Relaxed structures: I4/mmm La2BiO2(101) on Pnma NiSi(111)

4 cells of La2BiO2(101) on 3 of NiSi(111), with [1-1-1] along [10-1]; the film is strained by −0.2% and −4.3% in the plane and +2.7% along its normal. The learned potential PET-MAD placed the film on the substrate, for up to three pairs of terminations. DFT then relaxed up to 6 Å on each side of the interface, with the rest of the substrate held and the rest of the film rigid, and the same atoms of each slab alone.

The interface (12 Bi, 24 La, 60 Ni, 24 O and 60 Si atoms), relaxed in r2SCAN+rVV10:
180
Lattice="4.2806 6.2264 0 -14.0121 6.2264 0 0 0 38.4" pbc="T T F"
Si -3.016 2.707 7.447
Si -10.931 8.934 7.447
Si -4.833 8.934 7.447
Ni -1.384 1.145 7.639
Si -10.892 5.717 7.615
Si -4.794 5.717 7.615
Si 1.303 5.717 7.615
Si -13.231 6.461 7.627
Si -7.133 6.461 7.627
Si -1.036 6.461 7.627
Ni -9.298 7.371 7.639
Ni -3.2 7.371 7.639
Ni -8.671 4.868 7.888
Ni -2.573 4.868 7.888
Ni -10.488 11.094 7.888
Si -6.825 3.432 8.018
Si -0.727 3.432 8.018
Si -8.642 9.659 8.018
Ni -4.67 3.71 8.755
Ni 1.428 3.71 8.755
Ni -6.487 9.936 8.755
Ni -11.625 7.452 9.075
Ni -5.527 7.452 9.075
Ni 0.571 7.452 9.075
Si -1.451 1.576 9.819
Si -9.366 7.802 9.819
Si -3.268 7.802 9.819
Ni -13.772 6.249 9.987
Ni -7.674 6.249 9.987
Ni -1.576 6.249 9.987
Si -9.07 4.47 10.134
Si -2.973 4.47 10.134
Si -10.887 10.696 10.134
Si -11.515 5.456 10.169
Si -5.417 5.456 10.169
Si 0.68 5.456 10.169
Ni -6.819 3.718 10.385
Ni -0.721 3.718 10.385
Ni -8.636 9.944 10.385
Si 0.983 2.192 10.532
Si -6.931 8.418 10.532
Si -0.833 8.418 10.532
Ni -2.88 2.489 11.305
Ni -10.795 8.715 11.305
Ni -4.697 8.715 11.305
Ni -9.827 6.234 11.54
Ni -3.729 6.234 11.54
Ni 2.368 6.234 11.54
Si -13.677 6.536 12.267
Si -7.58 6.536 12.267
Si -1.482 6.536 12.267
Ni -5.871 5.009 12.478
Ni 0.227 5.009 12.478
Ni -7.688 11.235 12.478
Si -7.279 3.246 12.621
Si -1.182 3.246 12.621
Si -9.096 9.472 12.621
Si -3.622 4.249 12.681
Si 2.475 4.249 12.681
Si -5.439 10.476 12.681
Ni -5.031 2.486 12.824
Ni 1.067 2.486 12.824
Ni -6.848 8.712 12.824
Si -11.237 7.185 13.035
Si -5.139 7.185 13.035
Si 0.959 7.185 13.035
Ni -2.891 7.495 13.73
Ni -1.07 1.262 13.763
Ni -8.994 7.483 13.778
Ni -8.032 5.013 14.033
Ni -1.899 5.008 13.988
Ni -9.806 11.216 14.023
Si -11.845 5.299 14.785
Si -5.781 5.314 14.766
Si 0.314 5.312 14.764
Ni -4.065 3.768 14.934
Ni 2.013 3.769 14.894
Si 0.615 2.024 15.142
Si -7.286 8.242 15.138
Si -1.187 8.238 15.11
Si -3.628 9.242 15.145
Ni -5.858 9.995 15.09
Si -1.814 3.033 15.178
Si -9.768 9.222 15.209
Ni -5.02 7.463 15.309
Ni 1.068 7.479 15.326
Si -3.309 5.944 15.415
Ni -11.155 7.456 15.379
Si 2.77 5.937 15.457
Si -9.431 5.946 15.583
Ni -7.175 6.247 16.308
Ni -13.298 6.273 16.272
Ni -1.059 6.276 16.281
Ni -6.232 3.774 16.466
Ni -0.12 3.785 16.501
Ni -8.08 10.037 16.515
Si 2.136 4.147 17.137
Si -3.93 4.162 17.207
Ni -4.098 8.857 17.341
Ni -2.232 2.655 17.417
Ni -10.139 8.811 17.506
Si -5.907 10.265 17.542
Ni -3.321 6.349 17.58
Ni 2.738 6.337 17.644
Si -5.481 7.147 17.628
Si -7.91 8.038 17.608
Si -0.092 1.802 17.738
Si 0.559 7.238 17.691
Si -1.922 8.039 17.653
Ni -9.446 6.293 17.819
Si -11.676 7.072 17.801
Si -7.739 4.724 18.03
Si -1.627 4.802 18.041
Si -9.561 11.002 18.017
Ni -5.488 5.151 18.396
Ni 0.556 5.166 18.497
Ni 1.586 2.761 18.754
Ni -7.475 11.251 18.82
Ni -4.647 2.781 18.855
Ni -6.347 8.516 19.124
Bi -8.977 7.713 20.071
Bi 2.55 4.77 20.167
Bi -6.54 4.096 20.433
Bi -0.008 7.132 20.582
La -3.5 6.928 20.668
O -5.413 8.299 20.845
O -7.65 11.333 20.8
O -2.91 4.818 21.08
O -0.428 1.806 21.172
La -0.835 4.015 21.293
La -12.329 7.337 21.281
La -5.507 10.542 21.292
La -6.568 7.173 22.63
La -8.967 10.24 22.65
La -1.692 0.826 22.819
La -4.174 3.942 22.765
O -4.477 6.311 22.912
O -6.833 9.492 22.998
O -2.01 3.122 23.149
O -13.494 6.244 23.072
Bi 1.818 3.604 23.917
Bi -7.579 4.004 24.043
Bi -9.796 6.807 23.95
Bi -0.803 6.943 24.007
O -6.13 7.502 24.988
O -8.559 10.563 25.022
O -1.195 1.247 25.107
O -3.678 4.396 25.053
La -3.973 6.686 25.252
La -1.484 3.579 25.369
La -13.049 6.651 25.375
La -6.392 9.785 25.351
La -5.074 3.263 26.582
La -7.507 6.376 26.582
La 1.639 6.376 26.582
La -9.94 9.489 26.582
O -2.912 2.454 27.009
O -5.344 5.567 27.009
O 3.802 5.567 27.009
O -7.777 8.68 27.009
Bi 0.79 3.006 28.313
Bi -10.789 6.119 28.313
Bi -1.643 6.119 28.313
Bi -4.076 9.232 28.313
O -4.598 3.635 28.962
O -7.031 6.748 28.962
O 2.116 6.748 28.962
O -9.464 9.861 28.962
La -2.448 2.813 29.235
La -4.881 5.927 29.235
La -7.314 9.04 29.235
La -9.747 12.153 29.235
La -5.828 2.652 30.539
La -8.261 5.765 30.539
La 0.886 5.765 30.539
La -10.694 8.878 30.539
O -3.784 1.745 30.971
O -6.217 4.859 30.971
O 2.93 4.859 30.971
O -8.649 7.972 30.971

The strained slab of I4/mmm La2BiO2(101) alone (12 Bi, 24 La and 24 O atoms), relaxed in r2SCAN+rVV10:
60
Lattice="4.2806 6.2264 0 -14.0121 6.2264 0 0 0 24" pbc="T T F"
Bi -6.76 4.306 6.989
Bi 2.386 4.307 6.998
Bi -9.196 7.429 6.994
Bi -0.056 7.427 6.997
O -0.523 1.864 7.143
O -2.954 4.974 7.135
O -5.391 8.095 7.142
O -7.818 11.203 7.149
La -0.917 4.07 7.333
La -12.496 7.184 7.338
La -3.358 7.176 7.313
La -5.776 10.305 7.351
La -1.671 0.911 8.94
La -4.1 4.024 8.94
La -6.533 7.136 8.934
La -8.968 10.249 8.938
O -1.916 3.244 9.275
O -13.497 6.358 9.277
O -4.346 6.36 9.268
O -6.783 9.469 9.281
Bi -7.43 3.792 9.982
Bi 1.721 3.783 9.988
Bi -9.859 6.897 9.986
Bi -0.718 6.906 9.987
O -1.189 1.306 11.264
O -3.621 4.418 11.262
O -6.057 7.528 11.262
O -8.49 10.642 11.264
La -1.452 3.611 11.544
La -13.032 6.722 11.544
La -3.888 6.723 11.537
La -6.32 9.835 11.543
La -5.043 3.292 12.723
La -7.476 6.405 12.723
La 1.67 6.405 12.723
La -9.909 9.518 12.723
O -2.881 2.483 13.151
O -5.314 5.596 13.151
O 3.833 5.596 13.151
O -7.747 8.71 13.151
Bi 0.821 3.035 14.455
Bi -10.758 6.148 14.455
Bi -1.612 6.148 14.455
Bi -4.045 9.261 14.455
O -4.567 3.664 15.104
O -7 6.777 15.104
O 2.146 6.777 15.104
O -9.433 9.89 15.104
La -2.418 2.843 15.377
La -4.851 5.956 15.377
La -7.283 9.069 15.377
La -9.716 12.182 15.377
La -5.797 2.681 16.681
La -8.23 5.794 16.681
La 0.917 5.794 16.681
La -10.663 8.907 16.681
O -3.753 1.775 17.113
O -6.186 4.888 17.113
O 2.961 4.888 17.113
O -8.619 8.001 17.113

The interface (12 Bi, 24 La, 60 Ni, 24 O and 60 Si atoms), relaxed in r2SCAN+rVV10:
180
Lattice="4.2806 6.2264 0 -14.0121 6.2264 0 0 0 36" pbc="T T F"
Ni -11.272 7.168 6.577
Ni -5.175 7.168 6.577
Ni 0.923 7.168 6.577
Si -1.191 1.406 6.866
Si -9.106 7.633 6.866
Si -3.008 7.633 6.866
Si -11.307 5.046 7.052
Si -5.209 5.046 7.052
Si 0.888 5.046 7.052
Si -8.976 4.424 7.195
Si -2.879 4.424 7.195
Ni -13.497 6.068 7.185
Ni -7.399 6.068 7.185
Ni -1.302 6.068 7.185
Si -10.793 10.65 7.195
Ni -6.794 3.553 7.448
Ni -0.696 3.553 7.448
Ni -8.611 9.779 7.448
Si 1.106 2.139 7.522
Si -6.808 8.365 7.522
Si -0.711 8.365 7.522
Ni -2.784 2.45 8.384
Ni -10.699 8.677 8.384
Ni -4.601 8.677 8.384
Ni -9.773 6.186 8.594
Ni -3.675 6.186 8.594
Ni 2.422 6.186 8.594
Si -13.656 6.534 9.345
Si -7.558 6.534 9.345
Si -1.461 6.534 9.345
Ni -5.838 5 9.491
Ni 0.259 5 9.491
Ni -7.655 11.226 9.491
Si -7.236 3.247 9.703
Si -1.139 3.247 9.703
Si -3.595 4.207 9.707
Si 2.502 4.207 9.707
Si -9.053 9.473 9.703
Si -5.412 10.433 9.707
Ni -5.005 2.459 9.875
Ni 1.093 2.459 9.875
Ni -6.822 8.685 9.875
Si -11.21 7.145 10.065
Si -5.112 7.145 10.065
Si 0.985 7.145 10.065
Ni -1.063 1.245 10.819
Ni -8.978 7.471 10.819
Ni -2.88 7.471 10.819
Ni -8.003 4.991 11.082
Ni -1.905 4.991 11.082
Ni -9.82 11.217 11.082
Si -11.86 5.287 11.789
Si -5.763 5.287 11.789
Si 0.335 5.287 11.789
Ni -4.054 3.76 12.001
Ni 2.044 3.76 12.001
Ni -5.871 9.986 12.001
Si 0.635 1.997 12.144
Si -7.279 8.223 12.144
Si -1.182 8.223 12.144
Si -1.805 3 12.203
Si -9.72 9.226 12.203
Si -3.622 9.226 12.203
Ni -11.129 7.463 12.346
Ni -5.031 7.463 12.346
Ni 1.067 7.463 12.346
Si -9.42 5.936 12.557
Si -3.322 5.936 12.557
Si 2.776 5.936 12.557
Ni -13.266 6.245 13.234
Ni -7.179 6.223 13.29
Ni -1.048 6.26 13.297
Ni -6.212 3.771 13.548
Ni -0.099 3.77 13.498
Ni -7.994 9.968 13.524
Si -3.993 4.08 14.338
Si 2.149 4.112 14.275
Si -5.802 10.274 14.351
Ni -2.248 2.546 14.495
Ni -4.085 8.746 14.492
Ni -10.153 8.751 14.469
Si -0.01 1.771 14.619
Si -11.559 6.988 14.614
Si -5.484 6.966 14.677
Si 0.624 7.036 14.709
Si -7.915 7.959 14.701
Si -1.808 8.03 14.728
Ni 2.878 6.246 14.824
Ni -3.202 6.265 14.793
Ni -9.338 6.194 14.924
Si -9.43 10.936 14.916
Si -1.503 4.716 14.999
Si -7.606 4.689 15.065
Ni 0.694 5.043 15.73
Ni -7.242 11.255 15.832
Ni 1.664 2.602 15.919
Ni -5.366 5.05 15.976
Ni -4.419 2.549 16.061
Ni -6.248 8.624 16.101
Si -2.2 2.931 16.784
Si -3.991 9.015 16.845
Si -10.191 9.169 16.774
Ni -0.422 1.509 16.859
Si -3.61 5.974 17.019
Si -12.267 6.876 17.021
Ni -8.413 7.692 16.964
Ni -9.598 11.483 17.018
Ni -2.161 7.637 17.062
Ni -7.758 5.113 17.239
Ni -1.48 5.164 17.174
Si 0.117 6.773 17.282
Si 0.228 3.617 17.475
Si -6.27 6.777 17.492
Si -9.955 6.257 17.567
Si -7.99 9.857 17.579
Ni -5.674 10.318 17.577
Si -6.058 3.571 17.703
Ni 2.306 4.138 17.848
Ni -3.831 3.967 17.95
Si 2.485 6.33 17.92
O -5.853 6.985 19.142
O -8.213 10.018 19.292
O -1.323 0.643 19.501
O -3.407 3.944 19.789
La -13.08 6.05 19.832
La -6.041 9.274 19.897
La -1.42 2.953 19.96
La -3.679 6.177 20.04
La -7.353 5.807 20.916
La -9.772 8.86 20.901
La -4.958 2.722 21.038
La 1.644 5.654 21.074
O -7.607 8.072 21.241
O -10.127 11.096 21.283
O -2.889 1.745 21.4
O -5.254 5.076 21.357
Bi 1.07 2.182 22.32
Bi -10.715 5.697 22.296
Bi -1.462 5.447 22.441
Bi -3.964 8.827 22.383
O -9.366 9.19 23.215
O -4.503 3.042 23.302
O -6.967 6.128 23.257
O 2.214 6.06 23.297
La -2.368 2.148 23.703
La -4.805 5.322 23.734
La -7.238 8.383 23.673
La -9.665 11.464 23.684
La -8.306 5.007 24.991
La 0.84 5.007 24.991
La -10.739 8.12 24.991
La -1.593 8.12 24.991
O -6.155 4.203 25.252
O -8.588 7.317 25.252
O 0.558 7.317 25.252
O -11.021 10.43 25.252
Bi 0.08 1.702 26.575
Bi -2.353 4.815 26.575
Bi -4.786 7.928 26.575
Bi -7.219 11.041 26.575
O -7.839 5.394 27.257
O 1.307 5.394 27.257
O -10.272 8.507 27.257
O -1.126 8.507 27.257
La -3.225 1.49 27.584
La -5.658 4.604 27.584
La -8.091 7.717 27.584
La -10.524 10.83 27.584
La -8.847 4.555 29.198
La 0.299 4.555 29.198
La -11.28 7.668 29.198
La -2.134 7.668 29.198
O -6.796 3.658 29.377
O 2.351 3.658 29.377
O -9.228 6.771 29.377
O -0.082 6.771 29.377
Bi -0.575 1.197 29.519
Bi -3.008 4.31 29.519
Bi -5.441 7.423 29.519
Bi -7.874 10.536 29.519

The strained slab of I4/mmm La2BiO2(101) alone (12 Bi, 24 La and 24 O atoms), relaxed in r2SCAN+rVV10:
60
Lattice="4.2806 6.2264 0 -14.0121 6.2264 0 0 0 24" pbc="T T F"
O -0.982 0.662 6.976
O -3.417 3.773 6.976
O -5.851 6.884 6.976
O -8.282 10 6.975
La -1.361 2.873 7.406
La -12.938 5.986 7.407
La -3.794 5.985 7.407
La -6.227 9.096 7.404
La -4.788 2.678 8.672
La -7.221 5.79 8.672
La 1.927 5.792 8.671
La -9.654 8.905 8.671
O -2.643 1.854 8.946
O -5.075 4.967 8.947
O -7.509 8.08 8.945
O -9.941 11.194 8.946
Bi 1.099 2.463 9.741
Bi -10.477 5.572 9.74
Bi -1.332 5.574 9.741
Bi -3.766 8.686 9.739
O -4.285 3.071 10.883
O -6.718 6.185 10.883
O 2.429 6.185 10.883
O -9.15 9.299 10.882
La -2.131 2.252 11.303
La -4.564 5.365 11.303
La -6.997 8.478 11.302
La -9.429 11.592 11.303
La -8.131 5.054 12.526
La 1.016 5.054 12.526
La -10.564 8.167 12.526
La -1.417 8.167 12.526
O -5.98 4.251 12.787
O -8.413 7.364 12.787
O 0.734 7.364 12.787
O -10.846 10.477 12.787
Bi 0.255 1.749 14.11
Bi -2.178 4.862 14.11
Bi -4.611 7.975 14.11
Bi -7.044 11.089 14.11
O -5.231 2.328 14.793
O -7.664 5.441 14.793
O 1.482 5.441 14.793
O -10.097 8.554 14.793
La -3.05 1.538 15.119
La -5.482 4.651 15.119
La -7.915 7.764 15.119
La -10.348 10.877 15.119
La -8.672 4.603 16.733
La 0.475 4.603 16.733
La -11.105 7.716 16.733
La -1.958 7.716 16.733
O -6.62 3.705 16.912
O 2.526 3.705 16.912
O -9.053 6.819 16.912
O 0.094 6.819 16.912
Bi -0.4 1.244 17.055
Bi -2.832 4.357 17.055
Bi -5.265 7.47 17.055
Bi -7.698 10.583 17.055

The interface (12 Bi, 24 La, 60 Ni, 24 O and 60 Si atoms), relaxed in r2SCAN+rVV10:
180
Lattice="4.2806 6.2264 0 -14.0121 6.2264 0 0 0 38.4" pbc="T T F"
Ni -11.272 7.168 7.347
Ni -5.175 7.168 7.347
Ni 0.923 7.168 7.347
Si -1.191 1.406 7.636
Si -9.106 7.633 7.636
Si -3.008 7.633 7.636
Si -11.307 5.046 7.822
Si -5.209 5.046 7.822
Si 0.888 5.046 7.822
Si -8.976 4.424 7.965
Si -2.879 4.424 7.965
Ni -13.497 6.068 7.955
Ni -7.399 6.068 7.955
Ni -1.302 6.068 7.955
Si -10.793 10.65 7.965
Ni -6.794 3.553 8.218
Ni -0.696 3.553 8.218
Ni -8.611 9.779 8.218
Si 1.106 2.139 8.293
Si -6.808 8.365 8.293
Si -0.711 8.365 8.293
Ni -2.784 2.45 9.154
Ni -10.699 8.677 9.154
Ni -4.601 8.677 9.154
Ni -9.773 6.186 9.364
Ni -3.675 6.186 9.364
Ni 2.422 6.186 9.364
Si -13.656 6.534 10.115
Si -7.558 6.534 10.115
Si -1.461 6.534 10.115
Ni -5.838 5 10.261
Ni 0.259 5 10.261
Ni -7.655 11.226 10.261
Si -7.236 3.247 10.473
Si -1.139 3.247 10.473
Si -3.595 4.207 10.477
Si 2.502 4.207 10.477
Si -9.053 9.473 10.473
Si -5.412 10.433 10.477
Ni -5.005 2.459 10.645
Ni 1.093 2.459 10.645
Ni -6.822 8.685 10.645
Si -11.21 7.145 10.835
Si -5.112 7.145 10.835
Si 0.985 7.145 10.835
Ni -1.063 1.245 11.589
Ni -8.978 7.471 11.589
Ni -2.88 7.471 11.589
Ni -8.003 4.991 11.852
Ni -1.905 4.991 11.852
Ni -9.82 11.217 11.852
Si -11.86 5.287 12.559
Si -5.763 5.287 12.559
Si 0.335 5.287 12.559
Ni -4.054 3.76 12.771
Ni 2.044 3.76 12.771
Ni -5.871 9.986 12.771
Si 0.635 1.997 12.914
Si -7.279 8.223 12.914
Si -1.182 8.223 12.914
Si -1.805 3 12.973
Si -9.72 9.226 12.973
Si -3.622 9.226 12.973
Ni -11.129 7.463 13.116
Ni -5.031 7.463 13.116
Ni 1.067 7.463 13.116
Si -9.42 5.936 13.327
Si -3.322 5.936 13.327
Si 2.776 5.936 13.327
Ni -7.172 6.234 14.031
Ni -1.08 6.223 14.04
Ni -13.261 6.242 14.071
Ni -6.186 3.763 14.311
Ni -0.1 3.763 14.311
Ni -8.034 9.986 14.309
Si -5.765 10.287 15.043
Si -3.953 4.103 15.076
Si 2.14 4.081 15.08
Ni -2.269 2.545 15.218
Ni -4.067 8.736 15.266
Ni -10.17 8.758 15.308
Si -11.568 7.005 15.42
Si -5.491 6.977 15.433
Si 0.618 6.968 15.408
Si -7.935 7.971 15.403
Si -1.817 7.979 15.406
Si 0.012 1.789 15.459
Ni -9.324 6.202 15.613
Ni -3.236 6.245 15.616
Ni 2.861 6.263 15.621
Si -7.589 4.701 15.765
Si -1.485 4.724 15.827
Si -9.444 10.944 15.835
Ni -7.202 11.226 16.516
Ni 0.758 4.999 16.631
Ni -4.431 2.516 16.707
Ni -5.327 5.052 16.674
Ni -6.253 8.742 16.732
Ni 1.709 2.552 16.84
Si -2.205 2.832 17.511
Ni -8.425 7.591 17.609
Si -4.032 9.126 17.591
Ni -0.418 1.396 17.692
Ni -2.228 7.639 17.672
Si -10.155 9.099 17.688
Ni -7.719 5.105 17.931
Si -9.883 5.934 18.015
Si -3.712 6.064 18.047
Si -12.166 6.775 17.969
Si -6.291 6.795 17.997
Si 0.011 6.829 17.962
Ni -9.407 11.345 18.022
Ni -1.469 5.094 18.061
Si 2.35 6.057 18.074
Si -7.805 9.675 18.169
Si -6.016 3.54 18.299
Si 0.235 3.497 18.393
Ni -3.853 3.946 18.546
Ni 2.373 4.012 18.929
Ni -5.629 10.054 18.859
Bi -5.003 7.7 20.205
Bi -0.421 1.587 20.352
Bi -2.369 4.346 20.48
Bi -7.596 10.995 20.476
O 2.752 4.096 20.898
O -6.329 4.057 21.226
O -8.804 7.187 21.165
La -10.835 8.069 21.194
La -8.367 4.987 21.304
O 0.333 7.16 21.273
La -1.689 8.07 21.341
La 0.68 4.955 21.436
La -5.023 5.124 22.817
La -7.525 8.237 22.773
La -9.938 11.319 22.811
La -2.65 1.958 22.908
O -9.71 9.041 23.109
O -4.785 2.82 23.201
O 1.944 5.863 23.212
O -7.15 5.973 23.154
Bi 0.795 2.029 24.001
Bi -4.331 8.726 24.007
Bi -10.8 5.226 24.051
Bi -1.769 5.412 24.148
O -5.487 4.775 25.147
O -7.951 7.887 25.133
O -3.098 1.607 25.202
O -10.365 10.962 25.152
La -7.652 5.589 25.44
La -10.11 8.668 25.441
La -5.272 2.453 25.471
La 1.455 5.52 25.5
La -1.669 2.756 26.682
La -4.102 5.869 26.682
La -6.535 8.982 26.682
La -8.968 12.095 26.682
O -3.832 3.564 27.109
O -6.264 6.677 27.109
O 2.882 6.677 27.109
O -8.697 9.791 27.109
Bi 1.613 3.012 28.414
Bi -9.966 6.125 28.414
Bi -0.82 6.125 28.414
Bi -3.252 9.239 28.414
O -2.145 2.383 29.063
O -4.578 5.496 29.063
O -7.011 8.61 29.063
O -9.444 11.723 29.063
La -4.295 3.205 29.336
La -6.728 6.318 29.336
La 2.419 6.318 29.336
La -9.16 9.431 29.336
La -0.915 3.366 30.64
La -12.494 6.48 30.64
La -3.348 6.48 30.64
La -5.781 9.593 30.64
O -0.526 1.16 31.072
O -2.959 4.273 31.072
O -5.392 7.386 31.072
O -7.825 10.499 31.072
